Relaxed surfaces of Ag2GeTe3 (Imm2)

Miller indices refer to the conventional cell with roughly a = 4.6 Å, b = 13.4 Å, c = 6.3 Å. A slab's termination, or an adsorbate's site, needn't be the most stable one. Unless it was free, the lattice is the bulk crystal's, which may come from another functional.

A (010) slab (4 Ag, 2 Ge and 6 Te atoms), relaxed in RPBE:
12
Lattice="4.5854 0 0 0 6.5155 0 0 0 25.6263" pbc="T T F"
Te 0 1.572 7.131
Ag 2.293 2.97 7.803
Ge 0 0.264 9.386
Te 2.293 5.186 9.477
Te 0 1.697 11.629
Ag 2.293 3.324 11.677
Ag 0 0.066 13.949
Te 2.293 4.955 13.998
Te 0 1.929 16.149
Ge 2.293 3.522 16.24
Ag 0 6.228 17.823
Te 2.293 4.83 18.496

A (010) slab with H added as an adsorbate (8 Ag, 4 Ge, 1 H and 12 Te atoms), relaxed in RPBE with the first 16 atoms held:
25
Lattice="4.5854 6.5155 0 -4.5854 6.5155 0 0 0 25.6263" pbc="T T F"
Te 0 1.572 5.881
Te 0 8.087 5.881
Ag -2.293 9.486 6.553
Ag 2.293 9.486 6.553
Ge 0 0.264 8.136
Ge 0 6.78 8.136
Te -2.293 5.186 8.227
Te 2.293 5.186 8.227
Te 0 1.697 10.379
Ag -2.293 3.324 10.427
Ag 2.293 3.324 10.427
Te 0 8.213 10.379
Ag 0 0.066 12.699
Te -2.293 4.955 12.748
Te 2.293 4.955 12.748
Ag 0 6.582 12.699
Te -0.042 1.929 14.903
Ge 2.293 3.408 14.871
Te 0.042 8.445 14.903
Ge -2.293 3.49 14.988
Ag -4.265 6.34 16.632
Ag -0.321 6.34 16.632
Te 2.293 5.201 16.989
Te -2.293 4.632 17.392
H 2.293 3.973 18.147

A (010) slab with H added as an adsorbate (8 Ag, 4 Ge, 1 H and 12 Te atoms), relaxed in RPBE with the first 16 atoms held:
25
Lattice="4.5854 6.5155 0 -4.5854 6.5155 0 0 0 25.6263" pbc="T T F"
Te 0 1.572 5.881
Te 0 8.087 5.881
Ag -2.293 9.486 6.553
Ag 2.293 9.486 6.553
Ge 0 0.264 8.136
Ge 0 6.78 8.136
Te -2.293 5.186 8.227
Te 2.293 5.186 8.227
Te 0 1.697 10.379
Ag -2.293 3.324 10.427
Ag 2.293 3.324 10.427
Te 0 8.213 10.379
Ag 0 0.066 12.699
Te -2.293 4.955 12.748
Te 2.293 4.955 12.748
Ag 0 6.582 12.699
Te -0.045 8.466 14.939
Te 0.588 1.59 14.991
H -1.232 2.587 14.973
Ge -2.515 3.624 15.033
Ge 2.373 3.56 15.02
Ag -0.054 6.23 16.638
Ag -0.009 12.71 16.892
Te 2.251 4.825 17.311
Te -2.281 4.758 17.369

A (010) slab with CO added as an adsorbate (8 Ag, 1 C, 4 Ge, 1 O and 12 Te atoms), relaxed in RPBE with the first 16 atoms held:
26
Lattice="4.5854 6.5155 0 -4.5854 6.5155 0 0 0 25.6263" pbc="T T F"
Te 0 1.572 5.881
Te 0 8.087 5.881
Ag -2.293 9.486 6.553
Ag 2.293 9.486 6.553
Ge 0 0.264 8.136
Ge 0 6.78 8.136
Te -2.293 5.186 8.227
Te 2.293 5.186 8.227
Te 0 1.697 10.379
Ag -2.293 3.324 10.427
Ag 2.293 3.324 10.427
Te 0 8.213 10.379
Ag 0 0.066 12.699
Te -2.293 4.955 12.748
Te 2.293 4.955 12.748
Ag 0 6.582 12.699
Te 0 1.917 14.912
Te 0 8.413 14.927
Ge -2.295 3.519 14.983
Ge 2.295 3.521 14.984
Ag -0.003 12.72 16.577
Ag -0.007 6.512 17.127
Te -2.284 4.826 17.24
Te 2.275 4.829 17.236
C -0.143 7.579 19.072
O -0.414 7.769 20.167

A (010) slab (8 Ag, 4 Ge and 12 Te atoms), relaxed in RPBE with the first 16 atoms held:
24
Lattice="4.5854 6.5155 0 -4.5854 6.5155 0 0 0 25.6263" pbc="T T F"
Te 0 1.572 5.881
Te 0 8.087 5.881
Ag -2.293 9.486 6.553
Ag 2.293 9.486 6.553
Ge 0 0.264 8.136
Ge 0 6.78 8.136
Te -2.293 5.186 8.227
Te 2.293 5.186 8.227
Te 0 1.697 10.379
Ag -2.293 3.324 10.427
Ag 2.293 3.324 10.427
Te 0 8.213 10.379
Ag 0 0.066 12.699
Te -2.293 4.955 12.748
Te 2.293 4.955 12.748
Ag 0 6.582 12.699
Te 0 1.927 14.906
Te 0 8.442 14.905
Ge -2.293 3.522 14.99
Ge 2.293 3.522 14.99
Ag 0 6.225 16.58
Ag 0 12.744 16.582
Te -2.293 4.827 17.247
Te 2.293 4.827 17.247

A (010) slab with O2H added as an adsorbate (8 Ag, 4 Ge, 1 H, 2 O and 12 Te atoms), relaxed in RPBE with the first 16 atoms held:
27
Lattice="4.5854 6.5155 0 -4.5854 6.5155 0 0 0 25.6263" pbc="T T F"
Te 0 1.572 5.881
Te 0 8.087 5.881
Ag -2.293 9.486 6.553
Ag 2.293 9.486 6.553
Ge 0 0.264 8.136
Ge 0 6.78 8.136
Te -2.293 5.186 8.227
Te 2.293 5.186 8.227
Te 0 1.697 10.379
Ag -2.293 3.324 10.427
Ag 2.293 3.324 10.427
Te 0 8.213 10.379
Ag 0 0.066 12.699
Te -2.293 4.955 12.748
Te 2.293 4.955 12.748
Ag 0 6.582 12.699
Te 0.016 2.245 14.49
Te 0.13 8.54 14.844
Ge -2.259 3.572 14.991
Ge 2.442 3.606 15.389
Ag -4.116 6.685 16.298
Ag 0.102 6.324 16.574
O -2.667 8.822 16.807
Te -2.171 4.901 17.217
Te 2.67 5.553 17.2
O -1.709 8.755 17.914
H -1.831 9.648 18.321

A (010) slab with O2H added as an adsorbate (8 Ag, 4 Ge, 1 H, 2 O and 12 Te atoms), relaxed in RPBE with the first 16 atoms held:
27
Lattice="4.5854 6.5155 0 -4.5854 6.5155 0 0 0 25.6263" pbc="T T F"
Te 0 1.572 5.881
Te 0 8.087 5.881
Ag -2.293 9.486 6.553
Ag 2.293 9.486 6.553
Ge 0 0.264 8.136
Ge 0 6.78 8.136
Te -2.293 5.186 8.227
Te 2.293 5.186 8.227
Te 0 1.697 10.379
Ag -2.293 3.324 10.427
Ag 2.293 3.324 10.427
Te 0 8.213 10.379
Ag 0 0.066 12.699
Te -2.293 4.955 12.748
Te 2.293 4.955 12.748
Ag 0 6.582 12.699
Te -0.05 1.928 14.914
Ge 2.298 3.4 14.873
Te 0.061 8.429 14.92
Ge -2.296 3.508 14.994
Ag -4.352 6.28 16.584
Ag -0.255 6.318 16.653
Te 2.293 5.176 16.967
Te -2.302 4.679 17.374
O 2.519 3.77 18.494
H 1.031 2.587 18.655
O 1.25 3.42 19.122

A (010) slab with O2H added as an adsorbate (8 Ag, 4 Ge, 1 H, 2 O and 12 Te atoms), relaxed in RPBE with the first 16 atoms held:
27
Lattice="4.5854 6.5155 0 -4.5854 6.5155 0 0 0 25.6263" pbc="T T F"
Te 0 1.572 5.881
Te 0 8.087 5.881
Ag -2.293 9.486 6.553
Ag 2.293 9.486 6.553
Ge 0 0.264 8.136
Ge 0 6.78 8.136
Te -2.293 5.186 8.227
Te 2.293 5.186 8.227
Te 0 1.697 10.379
Ag -2.293 3.324 10.427
Ag 2.293 3.324 10.427
Te 0 8.213 10.379
Ag 0 0.066 12.699
Te -2.293 4.955 12.748
Te 2.293 4.955 12.748
Ag 0 6.582 12.699
Te -0.067 1.913 14.918
Ge 2.285 3.393 14.872
Te 0.054 8.44 14.897
Ge -2.299 3.505 14.99
Ag -4.33 6.317 16.648
Ag -0.224 6.323 16.625
Te 2.297 5.182 16.962
Te -2.272 4.689 17.368
O 2.07 3.82 18.536
O -1.312 9.541 18.78
H -0.88 10.065 19.484
